Relaxed structures from a DFT study of interstitial H in amorphous Ga2O3

They can include metastable forms and reference structures, such as a clean host or a free molecule. Learned potentials proposed many of the starting structures, and made any amorphous part.

A periodic cell (72 Ga, 1 H and 108 O atoms, charge +1), relaxed in r2SCAN:
181
Lattice="12.8654 0 0 0 12.8654 0 0 0 12.8654" pbc="T T T"
O 7.613 4.799 0.01
O 2.21 9.514 0.029
Ga 10.734 6.173 0.193
O 5.009 11.215 0.154
O 12.788 12.072 0.189
O 6.473 7.131 0.297
Ga 5.872 4.314 0.39
Ga 6.841 11.191 0.41
O 3.425 0.987 0.475
O 12.15 9.332 0.519
Ga 7.004 1.333 0.605
O 1.736 6.283 0.641
Ga 2 2.093 0.98
Ga 7.986 6.547 1.038
Ga 11.289 11.192 1.047
O 8.52 2.249 1.139
O 2.598 3.88 1.107
Ga 2.199 8.017 1.052
O 9.745 10.071 1.092
Ga 5.301 8.192 1.189
Ga 4.347 12.473 1.331
Ga 10.241 1.55 1.44
O 12.81 3.991 1.583
H 0.345 0.386 1.671
O 5.884 0.606 1.909
O 0.5 1.315 1.926
O 10.423 12.671 1.885
O 11.005 6.15 1.988
O 3.73 7.737 2.001
Ga 1.448 5.198 2.13
O 7.606 11.496 2.128
O 5.493 4.077 2.194
O 6.072 9.499 2.179
Ga 12.264 8.957 2.36
Ga 8.468 9.895 2.494
O 8.383 5.587 2.557
O 8.383 8.06 2.609
O 1.145 8.387 2.604
O 12.189 10.806 2.739
O 10.527 2.798 2.792
O 3.747 11.58 2.802
Ga 11.571 4.526 2.89
O 2.658 2.27 3.011
Ga 3.804 3.749 2.96
O 5.902 6.701 3.085
Ga 6.81 4.928 3.326
O 3.011 5.407 3.276
Ga 9.95 6.791 3.439
Ga 6.781 12.768 3.425
O 0.304 5.415 3.624
Ga 1.054 1.719 3.681
Ga 4.146 6.921 3.674
O 11.188 8.296 3.697
Ga 9.85 12.33 3.654
O 8.502 0.709 3.799
Ga 5.333 9.885 3.805
O 7.4 3.228 3.892
Ga 9.081 2.542 3.981
O 9.394 10.579 3.989
Ga 7.346 7.419 4.181
Ga 2 8.902 4.167
Ga 2.734 11.926 4.226
O 1.182 0.037 4.309
O 10.52 5.126 4.297
O 3.851 8.873 4.323
Ga 12.701 11.542 4.39
O 11.323 0.073 4.575
O 6.072 11.398 4.551
O 5.756 0.938 4.736
O 1.532 10.555 4.709
O 4.522 3.647 4.761
O 12.842 2.551 4.887
O 9.12 7.564 4.998
O 6.467 8.815 4.968
Ga 6.078 2.652 5.078
O 7.052 5.725 5.057
Ga 10.347 9.37 5.071
Ga 0.659 6.129 5.291
O 1.695 7.625 5.438
O 4.14 6.539 5.549
O 9.983 2.72 5.583
Ga 11.409 1.56 5.706
O 11.837 10.456 5.658
Ga 3.682 4.811 5.942
O 3.573 12.147 5.858
O 1.793 4.711 5.965
Ga 10.765 4.66 6.05
Ga 5.423 12.435 6.001
O 12.046 6.266 6.417
Ga 0.783 3.285 6.456
O 6.806 3.281 6.6
Ga 7.595 4.981 6.627
Ga 3.256 7.74 6.707
Ga 6.394 8.822 6.774
O 9.781 9.172 6.816
O 9.347 5.447 6.885
Ga 9.285 7.334 6.944
O 11.944 3.613 7.076
O 8.851 11.925 7.062
O 1.527 1.804 7.192
Ga 2.537 11.343 7.179
O 2.959 9.532 7.279
O 11.65 0.706 7.354
Ga 12.447 10.421 7.39
O 6.263 0.102 7.499
O 7.517 7.577 7.499
O 5.986 10.436 7.508
O 4.178 4.58 7.681
O 0.827 11.779 7.683
O 4.971 8.042 7.794
O 0.187 8.753 7.848
Ga 10.147 12.683 7.985
O 4.637 2.052 8.247
Ga 5.779 3.579 8.174
O 2.37 6.907 8.16
Ga 12.113 7.061 8.186
Ga 7.43 11.563 8.166
O 6.805 5.166 8.288
Ga 2.884 2.342 8.358
Ga 0.305 0.796 8.612
O 10.356 7.541 8.595
O 3.664 11.703 8.605
Ga 9.83 9.333 8.745
Ga 4.388 9.858 8.698
O 11.023 10.896 8.66
Ga 6.149 6.807 8.775
Ga 11.636 3.804 8.952
O 2.121 3.85 9.088
Ga 1.674 8.443 9.065
Ga 5.967 0.893 9.188
O 9.872 3.841 9.2
Ga 3.142 5.484 9.182
O 12.39 5.487 9.185
O 8.196 10.01 9.227
O 6.927 2.513 9.273
O 9.625 0.82 9.411
Ga 8.762 2.511 9.536
O 2.065 1.102 9.606
O 12.687 2.428 9.572
O 7.278 12.502 9.822
O 4.776 6.09 9.889
O 3.019 9.255 9.948
O 0.314 7.741 10.116
Ga 3.191 12.585 10.122
O 12.484 12.774 10.208
O 5.303 10.232 10.328
O 6.723 7.647 10.368
Ga 6.948 9.473 10.495
Ga 11.408 11.23 10.503
O 4.706 0.68 10.629
Ga 1.382 2.906 10.626
Ga 0.385 5.967 10.801
O 2.263 5.903 10.854
O 10.455 9.283 10.927
O 0.042 10.214 10.934
Ga 8.707 0.128 11.022
O 8.633 2.125 11.364
O 3.123 3.229 11.46
Ga 5.352 6.898 11.514
Ga 12.163 8.584 11.527
O 2.689 11.563 11.526
O 0.357 4.251 11.56
Ga 3.831 9.953 11.636
O 10.239 12.044 11.666
Ga 12.389 0.662 11.882
Ga 4.281 1.906 11.912
O 12.086 6.8 12.076
O 0.926 1.865 12.233
O 7.621 9.835 12.202
O 4.489 8.358 12.326
Ga 1.132 10.847 12.267
Ga 2.834 4.98 12.373
Ga 9.341 9.15 12.415
O 4.636 5.406 12.511
O 7.542 12.747 12.516
O 5.854 2.549 12.632
Ga 8.846 3.48 12.564
O 10.468 4.379 12.656
O 11.231 1.834 12.771
Ga 12.158 3.465 12.802
O 9.305 7.311 12.819

A periodic cell (72 Ga, 1 H and 108 O atoms, charge +1), relaxed in HSE06:
181
Lattice="12.8654 0 0 0 12.8654 0 0 0 12.8654" pbc="T T T"
O 2.211 9.517 0.034
O 7.608 4.802 0.052
O 5.014 11.227 0.146
Ga 10.701 6.169 0.193
O 12.792 12.075 0.192
O 6.451 7.133 0.312
Ga 5.871 4.314 0.41
Ga 6.84 11.195 0.401
O 3.432 0.995 0.471
O 12.167 9.328 0.544
Ga 7.001 1.327 0.598
O 1.73 6.288 0.64
Ga 2.005 2.101 0.959
O 8.521 2.233 1.127
O 2.584 3.885 1.106
Ga 7.967 6.591 1.068
Ga 2.188 8.022 1.058
O 9.768 10.085 1.082
Ga 11.32 11.188 1.072
Ga 5.276 8.21 1.177
Ga 4.346 12.474 1.325
Ga 10.238 1.544 1.431
H 0.361 0.402 1.648
O 12.797 3.998 1.566
O 5.894 0.589 1.902
O 0.529 1.319 1.917
O 10.444 12.673 1.895
O 10.98 6.14 1.987
O 3.722 7.715 1.988
Ga 1.446 5.194 2.119
O 7.605 11.478 2.121
O 5.488 4.081 2.212
O 6.027 9.511 2.169
Ga 12.271 8.948 2.376
Ga 8.507 9.909 2.484
O 8.367 5.631 2.586
O 8.358 8.09 2.603
O 1.148 8.386 2.619
O 10.519 2.792 2.783
O 12.194 10.794 2.76
O 3.715 11.608 2.785
Ga 11.567 4.526 2.873
O 2.66 2.284 3.016
Ga 3.801 3.753 2.979
O 5.896 6.699 3.097
Ga 6.805 4.937 3.341
O 3.006 5.406 3.272
Ga 9.945 6.771 3.449
Ga 6.787 12.758 3.416
O 0.306 5.406 3.611
Ga 1.068 1.71 3.676
Ga 4.141 6.92 3.668
O 11.172 8.29 3.69
Ga 9.864 12.336 3.656
O 8.508 0.702 3.79
Ga 5.34 9.87 3.81
O 7.415 3.241 3.899
Ga 9.086 2.534 3.978
O 9.414 10.585 3.985
Ga 7.341 7.424 4.172
Ga 2.003 8.899 4.181
Ga 2.732 11.927 4.223
O 1.179 0.029 4.298
O 10.528 5.11 4.29
O 3.85 8.861 4.298
Ga 12.711 11.529 4.407
O 6.046 11.405 4.539
O 11.327 0.049 4.599
O 5.78 0.949 4.729
O 1.542 10.554 4.709
O 4.523 3.649 4.773
O 12.856 2.527 4.893
O 9.111 7.552 4.984
O 6.467 8.814 4.975
Ga 6.086 2.663 5.072
O 7.035 5.734 5.066
Ga 10.359 9.372 5.064
Ga 0.671 6.117 5.273
O 1.683 7.624 5.449
O 4.113 6.541 5.546
O 10 2.706 5.572
Ga 11.422 1.545 5.707
O 11.862 10.423 5.67
O 3.568 12.159 5.851
Ga 10.758 4.642 6.039
O 1.793 4.701 5.961
Ga 3.683 4.814 5.951
Ga 5.413 12.459 5.98
O 12.049 6.258 6.385
Ga 0.783 3.279 6.455
O 6.804 3.294 6.593
Ga 7.586 4.993 6.63
Ga 3.25 7.735 6.723
Ga 6.39 8.804 6.779
O 9.763 9.168 6.791
O 9.344 5.444 6.865
Ga 9.272 7.33 6.926
O 11.951 3.631 7.075
O 8.855 11.922 7.088
O 1.526 1.807 7.2
O 2.998 9.536 7.25
Ga 2.548 11.335 7.176
O 11.653 0.705 7.359
Ga 12.466 10.398 7.407
O 6.243 0.079 7.492
O 7.517 7.566 7.498
O 6.002 10.407 7.533
O 4.185 4.588 7.684
O 0.837 11.756 7.674
O 4.976 8.024 7.797
O 0.186 8.726 7.903
Ga 10.149 12.691 7.995
Ga 12.099 7.048 8.127
O 4.638 2.058 8.236
Ga 5.779 3.58 8.166
O 2.379 6.905 8.181
Ga 7.423 11.556 8.168
O 6.801 5.166 8.29
Ga 2.884 2.322 8.367
Ga 0.302 0.806 8.619
O 10.361 7.554 8.56
O 3.665 11.697 8.602
Ga 9.824 9.341 8.712
Ga 4.4 9.86 8.689
O 11.03 10.883 8.657
Ga 6.144 6.801 8.786
Ga 11.653 3.833 8.952
O 2.147 3.836 9.095
Ga 1.681 8.411 9.115
Ga 5.972 0.899 9.171
O 9.893 3.85 9.21
Ga 3.148 5.474 9.192
O 12.403 5.529 9.178
O 8.205 10.004 9.236
O 6.934 2.515 9.251
O 9.608 0.841 9.398
Ga 8.767 2.532 9.535
O 2.063 1.087 9.601
O 12.701 2.446 9.551
O 7.274 12.511 9.809
O 4.775 6.087 9.901
O 3.031 9.268 9.931
Ga 3.198 12.581 10.115
O 0.384 7.767 10.232
O 12.463 12.787 10.202
O 5.311 10.219 10.325
O 6.72 7.64 10.373
Ga 6.954 9.463 10.496
Ga 11.397 11.227 10.505
O 4.7 0.699 10.609
Ga 1.377 2.92 10.627
Ga 0.377 5.981 10.823
O 2.256 5.865 10.859
O 10.467 9.283 10.946
Ga 8.698 0.14 11.008
O 0.028 10.237 10.959
O 8.623 2.144 11.357
O 3.111 3.221 11.48
O 0.309 4.245 11.53
Ga 5.354 6.895 11.521
O 2.697 11.556 11.517
Ga 12.169 8.593 11.562
Ga 3.835 9.95 11.62
O 10.219 12.057 11.634
Ga 12.39 0.662 11.881
Ga 4.286 1.908 11.908
O 12.045 6.795 12.078
O 0.922 1.867 12.222
O 7.625 9.836 12.201
O 4.485 8.358 12.314
Ga 1.143 10.852 12.267
Ga 2.845 4.979 12.38
Ga 9.345 9.159 12.414
O 4.643 5.395 12.511
O 7.538 12.75 12.506
O 5.849 2.55 12.645
Ga 8.827 3.485 12.57
O 10.446 4.376 12.664
O 11.235 1.831 12.772
Ga 12.137 3.472 12.793
O 9.287 7.325 12.84

A periodic cell (72 Ga and 108 O atoms), relaxed in r2SCAN:
180
Lattice="12.8654 0 0 0 12.8654 0 0 0 12.8654" pbc="T T T"
O 7.628 4.767 0.015
O 2.224 9.497 0.015
O 12.744 11.988 0.089
Ga 10.751 6.167 0.194
O 5.004 11.211 0.157
O 6.484 7.111 0.298
Ga 5.88 4.291 0.396
Ga 6.837 11.172 0.422
O 3.437 0.981 0.491
O 12.18 9.273 0.506
Ga 7.048 1.315 0.606
O 1.768 6.268 0.631
Ga 1.942 2.017 1.017
Ga 8.004 6.51 1.008
Ga 2.204 8.003 1.044
O 8.586 2.205 1.135
O 2.58 3.83 1.119
O 9.795 10.059 1.098
Ga 11.337 11.201 1.08
Ga 5.317 8.169 1.201
Ga 4.356 12.476 1.343
Ga 10.364 1.551 1.446
O 12.76 4.151 1.51
O 5.913 0.593 1.906
O 0.444 1.443 1.887
O 10.416 12.661 1.876
O 10.99 6.205 1.992
O 3.733 7.73 1.996
Ga 1.463 5.178 2.117
O 7.625 11.481 2.129
O 5.493 4.076 2.198
O 6.058 9.508 2.165
Ga 12.266 8.92 2.35
Ga 8.512 9.899 2.495
O 8.376 5.596 2.557
O 8.389 8.072 2.617
O 1.155 8.373 2.601
O 12.2 10.771 2.742
O 10.553 2.827 2.784
O 3.791 11.584 2.834
Ga 11.577 4.57 2.882
Ga 3.799 3.705 2.968
O 2.737 2.206 3.108
O 5.899 6.713 3.08
Ga 6.8 4.937 3.326
O 3.025 5.388 3.269
Ga 9.935 6.817 3.444
Ga 6.798 12.769 3.426
Ga 0.997 1.72 3.569
O 0.321 5.411 3.627
Ga 9.855 12.339 3.647
Ga 4.139 6.913 3.667
O 11.197 8.298 3.715
O 8.509 0.716 3.802
Ga 5.317 9.911 3.788
O 7.42 3.241 3.884
Ga 9.098 2.551 3.955
O 9.413 10.587 3.998
Ga 7.339 7.435 4.176
Ga 2.007 8.918 4.159
Ga 2.727 11.988 4.215
O 1.172 0.071 4.335
O 10.519 5.148 4.291
O 3.855 8.872 4.312
Ga 12.721 11.567 4.363
O 11.32 0.077 4.568
O 6.092 11.403 4.554
O 5.774 0.951 4.73
O 1.554 10.576 4.688
O 4.573 3.682 4.766
O 12.844 2.549 4.869
O 9.109 7.58 5.005
O 6.456 8.827 4.962
Ga 6.105 2.662 5.075
O 7.05 5.736 5.055
Ga 10.379 9.39 5.081
Ga 0.676 6.128 5.291
O 1.699 7.636 5.433
O 4.142 6.545 5.543
O 9.992 2.727 5.565
O 11.866 10.477 5.65
Ga 11.427 1.568 5.691
Ga 3.699 4.814 5.941
O 3.582 12.158 5.852
O 1.811 4.713 5.97
Ga 10.777 4.656 6.035
Ga 5.427 12.453 5.987
Ga 0.801 3.265 6.406
O 12.06 6.27 6.413
O 6.839 3.283 6.599
Ga 7.61 4.99 6.62
Ga 3.259 7.741 6.701
Ga 6.396 8.815 6.767
O 9.836 9.167 6.83
O 9.363 5.452 6.875
Ga 9.302 7.341 6.941
O 11.963 3.613 7.053
O 8.856 11.907 7.054
O 1.54 1.797 7.172
Ga 2.553 11.345 7.171
O 11.654 0.7 7.341
O 2.975 9.533 7.272
Ga 12.458 10.422 7.387
O 6.271 0.096 7.487
O 7.531 7.581 7.495
O 5.996 10.421 7.521
O 4.208 4.595 7.678
O 0.845 11.774 7.69
O 4.98 8.032 7.793
O 0.199 8.752 7.846
Ga 10.156 12.668 7.972
O 4.65 2.051 8.215
Ga 5.796 3.58 8.165
O 2.384 6.903 8.158
Ga 12.128 7.052 8.186
Ga 7.436 11.551 8.159
Ga 2.895 2.329 8.332
O 6.827 5.168 8.287
Ga 0.312 0.787 8.601
O 10.369 7.523 8.6
O 3.68 11.695 8.603
Ga 4.4 9.853 8.701
O 11.038 10.896 8.659
Ga 6.163 6.806 8.775
Ga 9.858 9.319 8.782
Ga 11.653 3.788 8.927
O 2.15 3.841 9.072
Ga 1.683 8.438 9.063
Ga 5.963 0.891 9.177
O 9.888 3.82 9.182
Ga 3.159 5.476 9.182
O 12.403 5.469 9.172
O 8.211 9.998 9.23
O 6.93 2.509 9.268
O 9.608 0.807 9.386
O 12.716 2.424 9.534
Ga 8.77 2.499 9.531
O 2.083 1.087 9.574
O 7.259 12.488 9.808
O 4.793 6.085 9.891
O 3.034 9.24 9.947
O 0.326 7.711 10.098
Ga 3.202 12.58 10.119
O 12.487 12.785 10.213
O 5.317 10.22 10.334
O 6.736 7.638 10.37
Ga 6.966 9.465 10.501
Ga 11.43 11.247 10.506
O 4.706 0.687 10.624
Ga 1.414 2.89 10.603
Ga 0.404 5.939 10.788
O 2.28 5.881 10.854
O 10.458 9.233 10.911
O 0.047 10.175 10.88
Ga 8.691 0.097 11.001
O 8.629 2.106 11.354
O 3.167 3.234 11.434
O 0.373 4.219 11.532
Ga 5.361 6.885 11.518
Ga 12.167 8.555 11.511
O 2.69 11.545 11.51
Ga 3.85 9.948 11.646
O 10.156 11.954 11.608
Ga 12.476 0.658 11.914
Ga 4.285 1.895 11.936
O 12.097 6.766 12.054
O 1.006 1.828 12.168
O 7.63 9.818 12.216
Ga 1.131 10.804 12.227
O 4.512 8.35 12.33
Ga 2.845 4.941 12.381
Ga 9.364 9.158 12.416
O 4.648 5.389 12.517
O 7.524 12.724 12.501
O 5.875 2.526 12.645
Ga 8.868 3.445 12.57
O 10.467 4.378 12.642
O 11.256 1.835 12.719
Ga 12.166 3.471 12.785
O 9.316 7.306 12.811

A periodic cell (72 Ga, 1 H and 108 O atoms, charge -1), relaxed in r2SCAN:
181
Lattice="12.8654 0 0 0 12.8654 0 0 0 12.8654" pbc="T T T"
O 12.758 12.012 0.084
Ga 10.813 6.184 0.186
O 4.931 11.169 0.239
O 3.461 0.855 0.25
Ga 5.995 4.322 0.314
O 6.554 7.125 0.271
Ga 6.77 11.241 0.406
O 12.122 9.314 0.462
Ga 6.993 1.363 0.726
O 1.993 6.056 0.678
Ga 8.072 6.484 0.979
Ga 2.281 7.904 1
Ga 11.282 11.164 1.01
O 9.71 10.062 1.089
Ga 1.998 1.597 1.156
Ga 5.407 8.17 1.224
O 8.358 2.37 1.441
O 12.843 4.116 1.511
Ga 4.214 12.452 1.506
Ga 11.442 1.413 1.821
O 2.629 3.35 1.757
O 10.493 12.705 1.804
O 5.817 0.588 1.951
O 11.077 6.222 1.982
O 3.792 7.819 2.017
O 5.609 4.145 2.127
O 7.608 11.52 2.094
O 0.383 1.432 2.196
Ga 1.553 5.001 2.201
O 6.255 9.425 2.245
Ga 12.296 8.922 2.308
O 8.47 5.512 2.499
O 1.161 8.262 2.492
Ga 8.353 9.84 2.452
O 2.774 0.411 2.558
O 8.464 7.984 2.593
O 10.667 2.852 2.694
O 12.173 10.761 2.679
Ga 3.98 3.837 2.931
Ga 11.651 4.586 2.887
O 5.951 6.728 3.039
O 4.077 11.192 2.975
Ga 6.892 4.955 3.299
O 3.118 5.446 3.28
Ga 9.992 6.83 3.422
Ga 6.744 12.734 3.434
Ga 8.978 2.46 3.459
Ga 9.759 12.275 3.486
O 8.445 0.662 3.746
O 0.387 5.371 3.652
Ga 4.221 6.955 3.711
O 11.245 8.308 3.699
Ga 5.296 9.978 3.781
Ga 1.117 1.663 3.906
O 7.403 3.271 3.929
O 9.355 10.531 3.922
Ga 2.066 8.88 4.026
Ga 2.726 12.032 4.01
H 2.317 2.579 4.228
Ga 7.37 7.461 4.169
O 10.601 5.19 4.285
O 1.555 10.557 4.341
Ga 12.71 11.545 4.307
O 11.23 0.041 4.417
O 3.9 8.788 4.399
O 6.226 11.386 4.649
O 1.091 0.016 4.67
O 5.719 0.947 4.731
O 4.516 3.609 4.722
O 12.641 2.52 4.918
O 7.045 5.764 5.022
O 9.142 7.558 4.983
O 6.472 8.832 4.954
Ga 10.382 9.406 5.03
Ga 6.115 2.636 5.085
O 9.83 2.641 5.329
Ga 0.607 6.193 5.319
O 1.723 7.653 5.352
Ga 11.243 1.466 5.592
O 4.163 6.489 5.569
O 11.861 10.505 5.623
O 3.567 12.145 5.753
Ga 10.48 4.355 5.899
Ga 3.592 4.787 5.891
O 1.71 4.73 6.015
Ga 5.406 12.436 5.986
Ga 0.616 3.306 6.383
O 12.064 6.482 6.433
O 6.759 3.323 6.613
Ga 7.523 5.037 6.616
Ga 3.266 7.812 6.603
O 9.303 5.398 6.833
Ga 6.431 8.86 6.754
O 9.77 9.198 6.762
Ga 9.347 7.308 6.894
O 11.799 3.706 7.056
Ga 2.544 11.436 7.116
O 8.832 11.983 7.094
O 1.44 1.913 7.236
O 2.951 9.601 7.245
O 11.563 0.751 7.312
Ga 12.446 10.53 7.366
O 6.226 0.132 7.5
O 7.547 7.579 7.458
O 5.987 10.457 7.522
O 4.115 4.57 7.641
O 4.98 8.086 7.749
O 0.836 11.873 7.678
O 0.203 8.886 7.834
Ga 10.095 12.761 8.043
O 2.375 6.976 8.082
O 4.606 2.083 8.22
Ga 5.74 3.604 8.179
Ga 12.139 7.128 8.179
Ga 7.405 11.607 8.172
Ga 2.854 2.423 8.338
O 6.745 5.204 8.278
Ga 0.27 0.863 8.569
O 10.352 7.576 8.558
O 10.999 10.942 8.637
O 3.636 11.754 8.593
Ga 6.139 6.869 8.739
Ga 9.814 9.37 8.667
Ga 4.367 9.904 8.678
Ga 11.572 3.837 8.931
Ga 1.673 8.511 9.002
Ga 3.143 5.566 9.102
Ga 5.948 0.927 9.185
O 2.191 3.891 9.211
O 12.36 5.492 9.164
O 8.191 10.041 9.2
O 6.888 2.562 9.334
O 9.822 3.881 9.272
O 9.584 0.89 9.478
O 2.057 1.167 9.629
O 12.669 2.478 9.569
Ga 8.717 2.577 9.701
O 7.258 12.534 9.835
O 4.77 6.148 9.865
O 3.043 9.237 9.927
O 0.268 7.734 9.998
Ga 3.171 12.622 10.135
O 12.441 12.808 10.165
O 6.742 7.694 10.331
O 5.294 10.264 10.324
Ga 6.952 9.528 10.479
Ga 11.392 11.241 10.484
O 4.678 0.752 10.584
Ga 1.408 2.876 10.672
Ga 0.391 5.961 10.727
O 2.268 6.049 10.779
O 10.439 9.265 10.899
O 0.031 10.195 10.854
Ga 8.68 0.148 11.088
O 8.663 2.123 11.521
O 0.43 4.265 11.546
Ga 5.413 6.94 11.492
Ga 12.142 8.574 11.459
O 2.658 11.509 11.475
O 3.095 3.307 11.643
O 10.171 11.978 11.632
Ga 3.857 9.961 11.661
Ga 12.437 0.665 11.858
Ga 4.299 1.942 11.931
O 12.193 6.804 12.079
Ga 2.923 5.083 12.2
O 7.604 9.874 12.191
Ga 1.114 10.776 12.225
O 0.985 1.807 12.296
O 4.546 8.359 12.351
Ga 9.335 9.172 12.397
O 4.723 5.413 12.463
O 7.458 12.805 12.536
O 5.874 2.558 12.639
O 10.531 4.386 12.675
O 11.332 1.832 12.845
Ga 8.978 3.366 12.846
Ga 12.217 3.49 12.774
O 7.735 4.78 12.824
O 9.372 7.311 12.781
O 2.177 9.392 12.807

A periodic cell (72 Ga, 1 H and 108 O atoms, charge -1), relaxed in HSE06:
181
Lattice="12.8654 0 0 0 12.8654 0 0 0 12.8654" pbc="T T T"
O 12.757 11.998 0.077
Ga 10.792 6.191 0.189
O 4.938 11.173 0.245
O 3.476 0.862 0.26
Ga 5.987 4.33 0.328
O 6.537 7.132 0.281
Ga 6.773 11.254 0.393
O 12.13 9.302 0.484
Ga 6.989 1.369 0.724
O 1.99 6.056 0.679
Ga 8.057 6.516 0.999
Ga 2.275 7.905 1.01
Ga 11.309 11.151 1.036
O 9.722 10.078 1.087
Ga 2.007 1.6 1.153
Ga 5.394 8.199 1.209
O 8.353 2.376 1.431
O 12.836 4.119 1.505
Ga 4.221 12.453 1.51
Ga 11.455 1.421 1.81
O 2.626 3.35 1.773
O 10.531 12.703 1.821
O 5.828 0.58 1.951
O 11.063 6.215 1.982
O 3.795 7.803 1.998
O 5.606 4.151 2.139
O 7.602 11.51 2.084
O 0.391 1.441 2.189
Ga 1.552 4.996 2.198
Ga 12.302 8.91 2.322
O 6.245 9.422 2.252
Ga 8.367 9.85 2.447
O 8.463 5.543 2.512
O 1.168 8.266 2.506
O 2.774 0.408 2.554
O 8.454 8.001 2.592
O 10.669 2.846 2.691
O 12.185 10.746 2.7
Ga 3.976 3.848 2.936
Ga 11.652 4.591 2.882
O 4.077 11.199 2.977
O 5.952 6.722 3.05
Ga 6.893 4.965 3.306
O 3.116 5.452 3.274
Ga 9.979 6.816 3.424
Ga 6.756 12.729 3.427
Ga 8.982 2.456 3.452
Ga 9.78 12.28 3.491
O 0.39 5.37 3.647
O 8.458 0.657 3.726
Ga 4.222 6.956 3.703
O 11.23 8.301 3.694
Ga 5.295 9.98 3.777
Ga 1.122 1.654 3.898
O 7.417 3.282 3.926
O 9.368 10.538 3.914
Ga 2.072 8.88 4.04
Ga 2.728 12.032 4.007
H 2.321 2.572 4.238
Ga 7.361 7.469 4.166
O 10.607 5.181 4.285
Ga 12.719 11.53 4.325
O 3.904 8.782 4.369
O 1.566 10.555 4.351
O 11.233 0.016 4.452
O 6.215 11.395 4.643
O 1.093 0.008 4.654
O 5.749 0.96 4.725
O 4.511 3.609 4.723
O 12.65 2.5 4.922
O 7.036 5.769 5.029
O 9.131 7.542 4.972
O 6.468 8.836 4.961
Ga 10.389 9.408 5.018
Ga 6.12 2.654 5.072
O 9.841 2.628 5.324
Ga 0.618 6.189 5.316
O 1.726 7.653 5.359
Ga 11.252 1.458 5.597
O 4.145 6.493 5.564
O 11.877 10.477 5.633
O 3.567 12.159 5.75
Ga 10.474 4.342 5.893
Ga 3.593 4.79 5.893
O 1.712 4.721 6.005
Ga 5.402 12.462 5.966
Ga 0.62 3.299 6.375
O 12.084 6.491 6.429
O 6.753 3.336 6.602
Ga 7.517 5.048 6.619
Ga 3.262 7.803 6.619
O 9.738 9.199 6.728
O 9.3 5.394 6.819
Ga 6.427 8.846 6.758
Ga 9.338 7.305 6.88
O 11.805 3.715 7.044
Ga 2.558 11.43 7.114
O 8.83 11.975 7.126
O 1.439 1.918 7.244
O 2.989 9.604 7.222
O 11.56 0.751 7.321
Ga 12.465 10.518 7.376
O 6.204 0.111 7.5
O 7.547 7.57 7.459
O 4.114 4.574 7.641
O 6 10.429 7.551
O 0.847 11.864 7.663
O 4.984 8.068 7.751
O 0.219 8.878 7.857
O 2.381 6.972 8.098
Ga 10.095 12.767 8.053
O 4.603 2.087 8.208
Ga 5.736 3.604 8.166
Ga 12.138 7.131 8.17
Ga 7.39 11.604 8.182
Ga 2.851 2.406 8.347
O 6.735 5.204 8.276
O 10.357 7.606 8.525
Ga 0.268 0.864 8.574
Ga 9.797 9.393 8.613
O 11.007 10.93 8.631
O 3.632 11.743 8.598
Ga 6.133 6.863 8.747
Ga 4.373 9.9 8.671
Ga 11.581 3.842 8.919
Ga 1.671 8.485 9.035
Ga 3.146 5.556 9.109
Ga 5.944 0.936 9.175
O 2.216 3.874 9.23
O 12.356 5.502 9.161
O 8.197 10.042 9.213
O 6.887 2.566 9.315
O 9.835 3.876 9.265
O 9.561 0.904 9.465
O 2.052 1.153 9.624
O 12.678 2.484 9.556
Ga 8.713 2.59 9.694
O 7.245 12.545 9.831
O 4.765 6.147 9.874
O 3.042 9.242 9.917
O 0.266 7.732 10.024
Ga 3.174 12.619 10.134
O 12.427 12.806 10.163
O 6.738 7.688 10.334
O 5.296 10.248 10.322
Ga 6.955 9.518 10.481
Ga 11.381 11.227 10.487
O 4.664 0.777 10.57
Ga 1.405 2.875 10.681
Ga 0.376 5.956 10.734
O 2.253 6.03 10.779
O 10.451 9.269 10.927
O 0.025 10.194 10.867
Ga 8.671 0.16 11.075
O 8.657 2.143 11.512
O 0.402 4.252 11.535
Ga 5.414 6.94 11.497
Ga 12.139 8.573 11.476
O 2.664 11.502 11.472
Ga 3.858 9.957 11.645
O 10.147 11.983 11.597
O 3.084 3.31 11.669
Ga 12.453 0.657 11.856
Ga 4.297 1.949 11.934
O 12.172 6.797 12.079
Ga 2.926 5.09 12.202
O 7.605 9.879 12.191
Ga 1.121 10.77 12.219
O 1.008 1.779 12.282
O 4.55 8.368 12.338
Ga 9.338 9.187 12.402
O 4.723 5.413 12.46
O 7.456 12.819 12.531
O 5.867 2.567 12.648
O 10.51 4.393 12.682
O 11.357 1.833 12.838
Ga 8.951 3.382 12.84
Ga 12.189 3.509 12.774
O 7.721 4.797 12.848
O 9.36 7.325 12.798
O 2.173 9.383 12.805
